Relaxed structures from a DFT study of these cases:
- methanethiol adsorbed on bare TiN(100)
- the reaction MeSH → SMe* + H* (by S-H scission, with the H going to the surface's N; MeSH = methanethiol) on bare TiN(100)
- the reaction MeSH → SMe* + H* (by S-H scission, on the surface's metal atoms; MeSH = methanethiol) on bare TiN(100)
- the reaction MeSH → CH3S* + H* (by C-H scission, with the H going to the surface's N; MeSH = methanethiol) on bare TiN(100)

They can include metastable forms and reference structures, such as a clean host or a free molecule. Learned potentials proposed many of the starting structures, and made any amorphous part.

A slab (CH4N52STi52), relaxed in r2SCAN+rVV10 with the first 52 atoms held:
110
Lattice="10.77 0 0 0 10.77 0 0 0 25" pbc="T T F"
N 0 0 6
Ti 2.071 0.414 6
N 4.142 0.828 6
Ti 6.214 1.243 6
N 8.285 1.657 6
Ti 10.356 2.071 6
N 1.657 2.485 6
Ti 3.728 2.9 6
N 5.799 3.314 6
Ti 7.87 3.728 6
N 9.942 4.142 6
Ti 1.243 4.557 6
N 3.314 4.971 6
Ti 5.385 5.385 6
N 7.456 5.799 6
Ti 9.527 6.214 6
N 0.828 6.628 6
Ti 2.9 7.042 6
N 4.971 7.456 6
Ti 7.042 7.87 6
N 9.113 8.285 6
Ti 0.414 8.699 6
N 2.485 9.113 6
Ti 4.557 9.527 6
N 6.628 9.942 6
Ti 8.699 10.356 6
Ti 0 0 8.112
N 2.071 0.414 8.112
Ti 4.142 0.828 8.112
N 6.214 1.243 8.112
Ti 8.285 1.657 8.112
N 10.356 2.071 8.112
Ti 1.657 2.485 8.112
N 3.728 2.9 8.112
Ti 5.799 3.314 8.112
N 7.87 3.728 8.112
Ti 9.942 4.142 8.112
N 1.243 4.557 8.112
Ti 3.314 4.971 8.112
N 5.385 5.385 8.112
Ti 7.456 5.799 8.112
N 9.527 6.214 8.112
Ti 0.828 6.628 8.112
N 2.9 7.042 8.112
Ti 4.971 7.456 8.112
N 7.042 7.87 8.112
Ti 9.113 8.285 8.112
N 0.414 8.699 8.112
Ti 2.485 9.113 8.112
N 4.557 9.527 8.112
Ti 6.628 9.942 8.112
N 8.699 10.356 8.112
N 0 0 10.236
Ti 2.055 0.411 10.237
N 4.139 0.828 10.242
Ti 6.217 1.242 10.223
N 8.286 1.658 10.243
Ti 10.359 2.052 10.243
N 1.657 2.484 10.243
Ti 3.728 2.899 10.226
N 5.8 3.313 10.24
Ti 7.87 3.73 10.225
N 9.943 4.139 10.243
Ti 1.243 4.554 10.222
N 3.314 4.97 10.24
Ti 5.386 5.385 10.226
N 7.457 5.8 10.24
Ti 9.528 6.217 10.222
N 0.827 6.631 10.242
Ti 2.898 7.042 10.228
N 4.97 7.457 10.24
Ti 7.041 7.871 10.225
N 9.113 8.286 10.243
Ti 0.412 8.716 10.243
N 2.484 9.113 10.238
Ti 4.552 9.528 10.224
N 6.63 9.942 10.242
Ti 8.716 10.359 10.235
Ti 4.147 0.831 12.233
Ti 8.278 1.661 12.237
Ti 1.661 2.491 12.235
Ti 5.797 3.315 12.235
Ti 9.942 4.144 12.236
Ti 3.314 4.972 12.236
Ti 7.456 5.797 12.236
Ti 0.827 6.625 12.234
Ti 4.974 7.456 12.236
Ti 9.107 8.279 12.238
Ti 2.492 9.109 12.232
Ti 6.626 9.942 12.235
Ti 10.766 10.767 12.311
N 2.084 0.418 12.383
N 6.213 1.244 12.392
N 10.354 2.085 12.393
N 3.73 2.901 12.393
N 7.869 3.729 12.391
N 1.244 4.557 12.392
N 5.385 5.385 12.392
N 9.526 6.212 12.393
N 2.901 7.041 12.396
N 7.041 7.869 12.392
N 0.418 8.685 12.394
N 4.557 9.527 12.395
N 8.684 10.352 12.377
H 2.338 10.309 14.931
S 10.727 10.701 14.967
H 1.372 8.829 15.169
H 0.344 1.187 15.266
C 1.492 9.871 15.463
H 1.634 9.932 16.54

A slab (CH4N52STi52), relaxed in r2SCAN+rVV10 with the first 52 atoms held:
110
Lattice="10.77 0 0 0 10.77 0 0 0 25" pbc="T T F"
N 0 0 6
Ti 2.071 0.414 6
N 4.142 0.828 6
Ti 6.214 1.243 6
N 8.285 1.657 6
Ti 10.356 2.071 6
N 1.657 2.485 6
Ti 3.728 2.9 6
N 5.799 3.314 6
Ti 7.87 3.728 6
N 9.942 4.142 6
Ti 1.243 4.557 6
N 3.314 4.971 6
Ti 5.385 5.385 6
N 7.456 5.799 6
Ti 9.527 6.214 6
N 0.828 6.628 6
Ti 2.9 7.042 6
N 4.971 7.456 6
Ti 7.042 7.87 6
N 9.113 8.285 6
Ti 0.414 8.699 6
N 2.485 9.113 6
Ti 4.557 9.527 6
N 6.628 9.942 6
Ti 8.699 10.356 6
Ti 0 0 8.112
N 2.071 0.414 8.112
Ti 4.142 0.828 8.112
N 6.214 1.243 8.112
Ti 8.285 1.657 8.112
N 10.356 2.071 8.112
Ti 1.657 2.485 8.112
N 3.728 2.9 8.112
Ti 5.799 3.314 8.112
N 7.87 3.728 8.112
Ti 9.942 4.142 8.112
N 1.243 4.557 8.112
Ti 3.314 4.971 8.112
N 5.385 5.385 8.112
Ti 7.456 5.799 8.112
N 9.527 6.214 8.112
Ti 0.828 6.628 8.112
N 2.9 7.042 8.112
Ti 4.971 7.456 8.112
N 7.042 7.87 8.112
Ti 9.113 8.285 8.112
N 0.414 8.699 8.112
Ti 2.485 9.113 8.112
N 4.557 9.527 8.112
Ti 6.628 9.942 8.112
N 8.699 10.356 8.112
N 0 0 10.236
Ti 2.055 0.412 10.236
N 4.14 0.828 10.242
Ti 6.217 1.243 10.223
N 8.286 1.657 10.243
Ti 10.359 2.052 10.241
N 1.657 2.484 10.243
Ti 3.728 2.899 10.226
N 5.8 3.314 10.24
Ti 7.872 3.73 10.226
N 9.942 4.14 10.244
Ti 1.242 4.553 10.222
N 3.313 4.97 10.24
Ti 5.385 5.385 10.226
N 7.457 5.8 10.24
Ti 9.528 6.218 10.224
N 0.827 6.631 10.242
Ti 2.899 7.041 10.225
N 4.97 7.457 10.24
Ti 7.042 7.871 10.228
N 9.113 8.286 10.238
Ti 0.41 8.718 10.244
N 2.484 9.113 10.243
Ti 4.553 9.528 10.222
N 6.63 9.943 10.242
Ti 8.716 10.358 10.237
Ti 4.143 0.829 12.235
Ti 8.279 1.662 12.236
Ti 1.662 2.49 12.237
Ti 5.797 3.314 12.235
Ti 9.941 4.143 12.237
Ti 3.315 4.972 12.235
Ti 7.455 5.797 12.236
Ti 0.829 6.625 12.234
Ti 4.972 7.456 12.236
Ti 9.109 8.279 12.232
Ti 2.493 9.11 12.237
Ti 6.622 9.944 12.233
Ti 0.004 0.001 12.311
N 2.086 0.417 12.377
N 6.213 1.244 12.393
N 10.351 2.085 12.394
N 3.729 2.901 12.392
N 7.869 3.729 12.392
N 1.244 4.558 12.391
N 5.385 5.385 12.392
N 9.527 6.212 12.396
N 2.901 7.041 12.392
N 7.04 7.87 12.396
N 0.417 8.684 12.395
N 4.558 9.527 12.392
N 8.686 10.353 12.384
H 8.856 9.347 14.927
S 0.059 10.738 14.965
H 10.368 8.438 15.187
H 9.935 0.933 15.26
C 9.805 9.327 15.466
H 9.639 9.334 16.541

A slab (CH4N52STi52), relaxed in r2SCAN+rVV10 with the first 52 atoms held:
110
Lattice="10.77 0 0 0 10.77 0 0 0 25" pbc="T T F"
N 0 0 6
Ti 2.071 0.414 6
N 4.142 0.828 6
Ti 6.214 1.243 6
N 8.285 1.657 6
Ti 10.356 2.071 6
N 1.657 2.485 6
Ti 3.728 2.9 6
N 5.799 3.314 6
Ti 7.87 3.728 6
N 9.942 4.142 6
Ti 1.243 4.557 6
N 3.314 4.971 6
Ti 5.385 5.385 6
N 7.456 5.799 6
Ti 9.527 6.214 6
N 0.828 6.628 6
Ti 2.9 7.042 6
N 4.971 7.456 6
Ti 7.042 7.87 6
N 9.113 8.285 6
Ti 0.414 8.699 6
N 2.485 9.113 6
Ti 4.557 9.527 6
N 6.628 9.942 6
Ti 8.699 10.356 6
Ti 0 0 8.112
N 2.071 0.414 8.112
Ti 4.142 0.828 8.112
N 6.214 1.243 8.112
Ti 8.285 1.657 8.112
N 10.356 2.071 8.112
Ti 1.657 2.485 8.112
N 3.728 2.9 8.112
Ti 5.799 3.314 8.112
N 7.87 3.728 8.112
Ti 9.942 4.142 8.112
N 1.243 4.557 8.112
Ti 3.314 4.971 8.112
N 5.385 5.385 8.112
Ti 7.456 5.799 8.112
N 9.527 6.214 8.112
Ti 0.828 6.628 8.112
N 2.9 7.042 8.112
Ti 4.971 7.456 8.112
N 7.042 7.87 8.112
Ti 9.113 8.285 8.112
N 0.414 8.699 8.112
Ti 2.485 9.113 8.112
N 4.557 9.527 8.112
Ti 6.628 9.942 8.112
N 8.699 10.356 8.112
N 0 -0.001 10.24
Ti 2.071 0.414 10.226
N 4.143 0.829 10.24
Ti 6.214 1.247 10.222
N 8.284 1.659 10.242
Ti 10.355 2.07 10.226
N 1.656 2.486 10.241
Ti 3.727 2.9 10.225
N 5.799 3.315 10.243
Ti 7.868 3.744 10.236
N 9.941 4.142 10.244
Ti 1.24 4.557 10.222
N 3.317 4.972 10.244
Ti 5.403 5.388 10.242
N 7.456 5.799 10.236
Ti 9.509 6.21 10.243
N 0.825 6.627 10.242
Ti 2.902 7.041 10.222
N 4.972 7.456 10.243
Ti 7.046 7.854 10.236
N 9.113 8.283 10.238
Ti 0.414 8.698 10.227
N 2.486 9.112 10.24
Ti 4.558 9.528 10.226
N 6.629 9.939 10.242
Ti 8.7 10.351 10.225
Ti 0 0.002 12.235
Ti 4.141 0.827 12.235
Ti 8.285 1.655 12.235
Ti 1.659 2.486 12.236
Ti 5.797 3.307 12.237
Ti 9.946 4.136 12.238
Ti 3.313 4.972 12.237
Ti 0.832 6.627 12.234
Ti 4.965 7.461 12.235
Ti 9.118 8.29 12.233
Ti 2.483 9.114 12.236
Ti 6.626 9.946 12.233
Ti 7.458 5.794 12.311
N 2.071 0.414 12.392
N 6.213 1.242 12.391
N 10.357 2.07 12.392
N 3.727 2.898 12.392
N 7.874 3.713 12.378
N 1.245 4.555 12.393
N 5.372 5.384 12.394
N 9.542 6.217 12.393
N 2.899 7.043 12.393
N 7.039 7.883 12.383
N 0.415 8.699 12.396
N 4.555 9.529 12.393
N 8.699 10.356 12.396
H 8.013 8.119 14.918
S 7.5 5.761 14.967
H 6.261 6.217 15.24
H 9.438 7.082 15.19
C 8.398 7.256 15.464
H 8.325 7.414 16.538

A slab (CH4N52STi52), relaxed in r2SCAN+rVV10 with the first 52 atoms held:
110
Lattice="10.77 0 0 0 10.77 0 0 0 25" pbc="T T F"
N 0 0 6
Ti 2.071 0.414 6
N 4.142 0.828 6
Ti 6.214 1.243 6
N 8.285 1.657 6
Ti 10.356 2.071 6
N 1.657 2.485 6
Ti 3.728 2.9 6
N 5.799 3.314 6
Ti 7.87 3.728 6
N 9.942 4.142 6
Ti 1.243 4.557 6
N 3.314 4.971 6
Ti 5.385 5.385 6
N 7.456 5.799 6
Ti 9.527 6.214 6
N 0.828 6.628 6
Ti 2.9 7.042 6
N 4.971 7.456 6
Ti 7.042 7.87 6
N 9.113 8.285 6
Ti 0.414 8.699 6
N 2.485 9.113 6
Ti 4.557 9.527 6
N 6.628 9.942 6
Ti 8.699 10.356 6
Ti 0 0 8.112
N 2.071 0.414 8.112
Ti 4.142 0.828 8.112
N 6.214 1.243 8.112
Ti 8.285 1.657 8.112
N 10.356 2.071 8.112
Ti 1.657 2.485 8.112
N 3.728 2.9 8.112
Ti 5.799 3.314 8.112
N 7.87 3.728 8.112
Ti 9.942 4.142 8.112
N 1.243 4.557 8.112
Ti 3.314 4.971 8.112
N 5.385 5.385 8.112
Ti 7.456 5.799 8.112
N 9.527 6.214 8.112
Ti 0.828 6.628 8.112
N 2.9 7.042 8.112
Ti 4.971 7.456 8.112
N 7.042 7.87 8.112
Ti 9.113 8.285 8.112
N 0.414 8.699 8.112
Ti 2.485 9.113 8.112
N 4.557 9.527 8.112
Ti 6.628 9.942 8.112
N 8.699 10.356 8.112
Ti 2.072 0.414 10.225
N 4.143 0.827 10.241
Ti 6.214 1.243 10.227
N 8.285 1.655 10.242
Ti 10.355 2.068 10.224
N 1.656 2.485 10.24
Ti 3.728 2.899 10.226
N 5.8 3.314 10.24
Ti 7.871 3.731 10.223
N 9.94 4.145 10.242
Ti 1.242 4.556 10.226
N 3.314 4.971 10.24
Ti 5.385 5.385 10.227
N 7.457 5.8 10.242
Ti 9.525 6.231 10.24
N 0.827 6.627 10.242
Ti 2.895 7.041 10.224
N 4.974 7.457 10.243
Ti 7.06 7.873 10.237
N 9.113 8.285 10.236
Ti 0.398 8.694 10.237
N 2.483 9.112 10.242
Ti 4.56 9.526 10.222
N 6.629 9.94 10.241
Ti 8.702 10.34 10.238
N 0 10.768 10.242
Ti 0.005 0.004 12.233
Ti 4.141 0.827 12.235
Ti 8.285 1.66 12.234
Ti 1.658 2.486 12.235
Ti 5.798 3.311 12.235
Ti 9.942 4.142 12.236
Ti 3.316 4.97 12.235
Ti 7.451 5.792 12.233
Ti 0.835 6.626 12.237
Ti 4.969 7.456 12.236
Ti 2.488 9.112 12.234
Ti 6.624 9.943 12.232
Ti 9.115 8.286 12.31
N 2.073 0.415 12.392
N 6.214 1.242 12.396
N 10.357 2.072 12.396
N 3.729 2.899 12.392
N 7.869 3.727 12.392
N 1.244 4.554 12.391
N 5.384 5.383 12.393
N 9.53 6.2 12.392
N 2.901 7.041 12.393
N 7.03 7.868 12.389
N 0.429 8.703 12.383
N 4.556 9.528 12.392
N 8.697 10.368 12.387
S 9.255 8.155 14.959
H 8.114 7.494 15.235
H 7.833 10.101 15.216
H 9.552 10.452 15.419
C 8.758 9.749 15.669
H 8.665 9.672 16.75

A slab (CH4N52STi52), relaxed in r2SCAN+rVV10 with the first 52 atoms held:
110
Lattice="10.77 0 0 0 10.77 0 0 0 25" pbc="T T F"
N 0 0 6
Ti 2.071 0.414 6
N 4.142 0.828 6
Ti 6.214 1.243 6
N 8.285 1.657 6
Ti 10.356 2.071 6
N 1.657 2.485 6
Ti 3.728 2.9 6
N 5.799 3.314 6
Ti 7.87 3.728 6
N 9.942 4.142 6
Ti 1.243 4.557 6
N 3.314 4.971 6
Ti 5.385 5.385 6
N 7.456 5.799 6
Ti 9.527 6.214 6
N 0.828 6.628 6
Ti 2.9 7.042 6
N 4.971 7.456 6
Ti 7.042 7.87 6
N 9.113 8.285 6
Ti 0.414 8.699 6
N 2.485 9.113 6
Ti 4.557 9.527 6
N 6.628 9.942 6
Ti 8.699 10.356 6
Ti 0 0 8.112
N 2.071 0.414 8.112
Ti 4.142 0.828 8.112
N 6.214 1.243 8.112
Ti 8.285 1.657 8.112
N 10.356 2.071 8.112
Ti 1.657 2.485 8.112
N 3.728 2.9 8.112
Ti 5.799 3.314 8.112
N 7.87 3.728 8.112
Ti 9.942 4.142 8.112
N 1.243 4.557 8.112
Ti 3.314 4.971 8.112
N 5.385 5.385 8.112
Ti 7.456 5.799 8.112
N 9.527 6.214 8.112
Ti 0.828 6.628 8.112
N 2.9 7.042 8.112
Ti 4.971 7.456 8.112
N 7.042 7.87 8.112
Ti 9.113 8.285 8.112
N 0.414 8.699 8.112
Ti 2.485 9.113 8.112
N 4.557 9.527 8.112
Ti 6.628 9.942 8.112
N 8.699 10.356 8.112
N 0 0 10.236
Ti 2.053 0.41 10.241
N 4.139 0.828 10.244
Ti 6.218 1.242 10.224
N 8.286 1.657 10.238
Ti 10.358 2.055 10.237
N 1.657 2.484 10.243
Ti 3.73 2.899 10.225
N 5.8 3.313 10.24
Ti 7.871 3.728 10.228
N 9.943 4.14 10.242
Ti 1.243 4.553 10.223
N 3.313 4.97 10.24
Ti 5.385 5.385 10.226
N 7.457 5.8 10.24
Ti 9.527 6.217 10.222
N 0.828 6.63 10.242
Ti 2.899 7.042 10.226
N 4.97 7.457 10.24
Ti 7.041 7.871 10.225
N 9.113 8.286 10.243
Ti 0.412 8.715 10.236
N 2.484 9.113 10.243
Ti 4.553 9.528 10.222
N 6.631 9.942 10.242
Ti 8.717 10.359 10.244
Ti 4.144 0.829 12.236
Ti 8.279 1.661 12.232
Ti 1.662 2.491 12.235
Ti 5.797 3.315 12.235
Ti 9.943 4.148 12.233
Ti 3.314 4.973 12.235
Ti 7.456 5.798 12.236
Ti 0.829 6.627 12.235
Ti 4.972 7.456 12.235
Ti 9.11 8.277 12.237
Ti 2.49 9.108 12.237
Ti 6.625 9.94 12.234
Ti 0.001 10.765 12.311
N 2.085 0.419 12.393
N 6.212 1.243 12.395
N 10.354 2.084 12.383
N 3.73 2.902 12.393
N 7.87 3.73 12.396
N 1.244 4.557 12.393
N 5.385 5.385 12.392
N 9.527 6.213 12.391
N 2.901 7.041 12.392
N 7.04 7.869 12.392
N 0.417 8.685 12.378
N 4.558 9.526 12.392
N 8.684 10.353 12.394
H 9.367 1.925 14.912
S 10.739 10.711 14.968
H 8.445 0.424 15.192
H 0.942 0.829 15.253
C 9.34 0.983 15.463
H 9.349 1.161 16.536

A slab (CH4N52STi52), relaxed in r2SCAN+rVV10 with the first 52 atoms held:
110
Lattice="10.77 0 0 0 10.77 0 0 0 25" pbc="T T F"
N 0 0 6
Ti 2.071 0.414 6
N 4.142 0.828 6
Ti 6.214 1.243 6
N 8.285 1.657 6
Ti 10.356 2.071 6
N 1.657 2.485 6
Ti 3.728 2.9 6
N 5.799 3.314 6
Ti 7.87 3.728 6
N 9.942 4.142 6
Ti 1.243 4.557 6
N 3.314 4.971 6
Ti 5.385 5.385 6
N 7.456 5.799 6
Ti 9.527 6.214 6
N 0.828 6.628 6
Ti 2.9 7.042 6
N 4.971 7.456 6
Ti 7.042 7.87 6
N 9.113 8.285 6
Ti 0.414 8.699 6
N 2.485 9.113 6
Ti 4.557 9.527 6
N 6.628 9.942 6
Ti 8.699 10.356 6
Ti 0 0 8.112
N 2.071 0.414 8.112
Ti 4.142 0.828 8.112
N 6.214 1.243 8.112
Ti 8.285 1.657 8.112
N 10.356 2.071 8.112
Ti 1.657 2.485 8.112
N 3.728 2.9 8.112
Ti 5.799 3.314 8.112
N 7.87 3.728 8.112
Ti 9.942 4.142 8.112
N 1.243 4.557 8.112
Ti 3.314 4.971 8.112
N 5.385 5.385 8.112
Ti 7.456 5.799 8.112
N 9.527 6.214 8.112
Ti 0.828 6.628 8.112
N 2.9 7.042 8.112
Ti 4.971 7.456 8.112
N 7.042 7.87 8.112
Ti 9.113 8.285 8.112
N 0.414 8.699 8.112
Ti 2.485 9.113 8.112
N 4.557 9.527 8.112
Ti 6.628 9.942 8.112
N 8.699 10.356 8.112
N 10.768 0 10.242
Ti 2.075 0.413 10.222
N 4.144 0.829 10.243
Ti 6.216 1.225 10.241
N 8.284 1.655 10.243
Ti 10.356 2.072 10.226
N 1.658 2.485 10.24
Ti 3.729 2.901 10.225
N 5.8 3.311 10.243
Ti 7.87 3.726 10.222
N 9.941 4.143 10.24
Ti 1.243 4.557 10.226
N 3.315 4.972 10.24
Ti 5.386 5.388 10.223
N 7.455 5.802 10.242
Ti 9.525 6.214 10.228
N 0.828 6.628 10.24
Ti 2.899 7.043 10.226
N 4.971 7.457 10.243
Ti 7.04 7.889 10.244
N 9.112 8.285 10.238
Ti 0.41 8.699 10.225
N 2.488 9.114 10.242
Ti 4.572 9.53 10.235
N 6.627 9.942 10.236
Ti 8.682 10.352 10.236
Ti 0.005 0.003 12.232
Ti 4.136 0.832 12.237
Ti 8.288 1.663 12.235
Ti 1.655 2.487 12.235
Ti 5.8 3.315 12.236
Ti 9.942 4.144 12.235
Ti 3.314 4.968 12.235
Ti 7.454 5.796 12.234
Ti 0.831 6.627 12.236
Ti 4.965 7.451 12.238
Ti 9.12 8.281 12.232
Ti 2.484 9.113 12.235
Ti 6.623 9.942 12.31
N 2.07 0.416 12.391
N 6.211 1.256 12.392
N 10.357 2.073 12.393
N 3.727 2.901 12.392
N 7.872 3.729 12.393
N 1.243 4.557 12.392
N 5.384 5.383 12.393
N 9.528 6.212 12.396
N 2.898 7.041 12.392
N 7.045 7.856 12.395
N 0.415 8.699 12.395
N 4.542 9.524 12.378
N 8.712 10.36 12.382
H 8.962 9.47 14.935
S 6.585 9.883 14.969
H 7.983 7.997 15.153
H 6.993 0.366 15.256
C 8.111 9.035 15.46
H 8.251 9.082 16.538

A slab (CH4N52STi52), relaxed in r2SCAN+rVV10 with the first 52 atoms held:
110
Lattice="10.77 0 0 0 10.77 0 0 0 25" pbc="T T F"
N 0 0 6
Ti 2.071 0.414 6
N 4.142 0.828 6
Ti 6.214 1.243 6
N 8.285 1.657 6
Ti 10.356 2.071 6
N 1.657 2.485 6
Ti 3.728 2.9 6
N 5.799 3.314 6
Ti 7.87 3.728 6
N 9.942 4.142 6
Ti 1.243 4.557 6
N 3.314 4.971 6
Ti 5.385 5.385 6
N 7.456 5.799 6
Ti 9.527 6.214 6
N 0.828 6.628 6
Ti 2.9 7.042 6
N 4.971 7.456 6
Ti 7.042 7.87 6
N 9.113 8.285 6
Ti 0.414 8.699 6
N 2.485 9.113 6
Ti 4.557 9.527 6
N 6.628 9.942 6
Ti 8.699 10.356 6
Ti 0 0 8.112
N 2.071 0.414 8.112
Ti 4.142 0.828 8.112
N 6.214 1.243 8.112
Ti 8.285 1.657 8.112
N 10.356 2.071 8.112
Ti 1.657 2.485 8.112
N 3.728 2.9 8.112
Ti 5.799 3.314 8.112
N 7.87 3.728 8.112
Ti 9.942 4.142 8.112
N 1.243 4.557 8.112
Ti 3.314 4.971 8.112
N 5.385 5.385 8.112
Ti 7.456 5.799 8.112
N 9.527 6.214 8.112
Ti 0.828 6.628 8.112
N 2.9 7.042 8.112
Ti 4.971 7.456 8.112
N 7.042 7.87 8.112
Ti 9.113 8.285 8.112
N 0.414 8.699 8.112
Ti 2.485 9.113 8.112
N 4.557 9.527 8.112
Ti 6.628 9.942 8.112
N 8.699 10.356 8.112
Ti 2.066 0.415 10.229
N 4.14 0.83 10.237
Ti 6.22 1.242 10.228
N 8.287 1.653 10.242
Ti 10.353 2.063 10.227
N 1.656 2.488 10.236
Ti 3.727 2.904 10.219
N 5.798 3.315 10.237
Ti 7.869 3.726 10.231
N 9.942 4.145 10.236
Ti 1.246 4.561 10.221
N 3.313 4.973 10.236
Ti 5.381 5.387 10.218
N 7.455 5.798 10.241
Ti 9.524 6.231 10.216
N 0.828 6.628 10.241
Ti 2.894 7.041 10.22
N 4.975 7.457 10.239
Ti 7.069 7.879 10.234
Ti 0.385 8.694 10.232
N 2.483 9.112 10.24
Ti 4.565 9.529 10.228
N 6.63 9.942 10.241
Ti 8.702 10.338 10.234
N 0 10.767 10.242
N 9.112 8.284 10.262
Ti 0.091 0.021 12.233
Ti 4.12 0.84 12.234
Ti 8.273 1.753 12.233
Ti 1.658 2.506 12.232
Ti 5.782 3.317 12.234
Ti 9.953 4.159 12.228
Ti 3.314 4.974 12.233
Ti 7.437 5.774 12.239
Ti 0.852 6.625 12.244
Ti 4.966 7.443 12.231
Ti 2.506 9.103 12.233
Ti 6.533 9.937 12.231
N 2.077 0.421 12.399
N 6.209 1.248 12.387
N 10.359 2.076 12.387
N 3.726 2.906 12.386
N 7.864 3.735 12.404
N 1.248 4.556 12.386
N 5.379 5.386 12.388
N 9.531 6.186 12.362
N 2.901 7.039 12.387
N 7.032 7.87 12.363
Ti 9.143 8.146 12.404
N 0.43 8.708 12.351
N 4.553 9.525 12.401
N 8.688 10.411 12.483
H 8.711 10.14 13.487
S 9.289 8.304 14.852
H 8.07 6.22 15.087
H 6.965 7.615 15.116
C 7.936 7.246 15.451
H 7.952 7.221 16.54

A slab (CH4N52STi52), relaxed in r2SCAN+rVV10 with the first 52 atoms held:
110
Lattice="10.77 0 0 0 10.77 0 0 0 25" pbc="T T F"
N 0 0 6
Ti 2.071 0.414 6
N 4.142 0.828 6
Ti 6.214 1.243 6
N 8.285 1.657 6
Ti 10.356 2.071 6
N 1.657 2.485 6
Ti 3.728 2.9 6
N 5.799 3.314 6
Ti 7.87 3.728 6
N 9.942 4.142 6
Ti 1.243 4.557 6
N 3.314 4.971 6
Ti 5.385 5.385 6
N 7.456 5.799 6
Ti 9.527 6.214 6
N 0.828 6.628 6
Ti 2.9 7.042 6
N 4.971 7.456 6
Ti 7.042 7.87 6
N 9.113 8.285 6
Ti 0.414 8.699 6
N 2.485 9.113 6
Ti 4.557 9.527 6
N 6.628 9.942 6
Ti 8.699 10.356 6
Ti 0 0 8.112
N 2.071 0.414 8.112
Ti 4.142 0.828 8.112
N 6.214 1.243 8.112
Ti 8.285 1.657 8.112
N 10.356 2.071 8.112
Ti 1.657 2.485 8.112
N 3.728 2.9 8.112
Ti 5.799 3.314 8.112
N 7.87 3.728 8.112
Ti 9.942 4.142 8.112
N 1.243 4.557 8.112
Ti 3.314 4.971 8.112
N 5.385 5.385 8.112
Ti 7.456 5.799 8.112
N 9.527 6.214 8.112
Ti 0.828 6.628 8.112
N 2.9 7.042 8.112
Ti 4.971 7.456 8.112
N 7.042 7.87 8.112
Ti 9.113 8.285 8.112
N 0.414 8.699 8.112
Ti 2.485 9.113 8.112
N 4.557 9.527 8.112
Ti 6.628 9.942 8.112
N 8.699 10.356 8.112
N 10.765 0.003 10.241
Ti 2.076 0.426 10.214
Ti 6.196 1.243 10.238
N 8.286 1.66 10.248
Ti 10.37 2.101 10.242
Ti 3.713 2.889 10.212
N 5.807 3.317 10.243
Ti 7.911 3.732 10.227
N 9.947 4.139 10.241
Ti 1.219 4.535 10.238
N 3.312 4.969 10.241
Ti 5.396 5.386 10.228
N 7.461 5.799 10.245
Ti 9.535 6.179 10.232
N 0.829 6.619 10.245
Ti 2.899 7.039 10.219
N 4.97 7.46 10.24
Ti 7.041 7.875 10.232
N 9.112 8.28 10.243
Ti 0.41 8.689 10.226
N 2.482 9.112 10.238
Ti 4.553 9.545 10.24
N 6.623 9.946 10.246
Ti 8.688 10.365 10.222
N 4.137 0.832 10.27
N 1.659 2.482 10.276
Ti 8.289 1.662 12.246
Ti 5.805 3.32 12.23
Ti 3.321 4.983 12.229
Ti 7.465 5.796 12.243
Ti 0.825 6.623 12.244
Ti 4.973 7.457 12.237
Ti 9.107 8.289 12.234
Ti 2.482 9.102 12.228
Ti 6.613 9.955 12.247
Ti 10.761 10.759 12.225
N 2.033 0.358 12.263
N 3.765 2.953 12.26
Ti 4.112 0.85 12.373
N 6.21 1.253 12.394
N 10.365 2.052 12.388
Ti 1.689 2.467 12.385
N 7.866 3.726 12.357
N 1.262 4.555 12.376
N 5.392 5.392 12.387
N 9.527 6.224 12.362
N 2.901 7.041 12.383
N 7.041 7.874 12.389
N 0.407 8.69 12.387
N 4.546 9.531 12.405
N 8.692 10.355 12.385
Ti 9.962 4.13 12.476
H 9.912 4.157 14.226
S 3.001 1.808 14.554
H 1.652 10.58 14.804
C 2.102 0.539 15.487
H 1.311 1.008 16.072
H 2.782 0.017 16.159
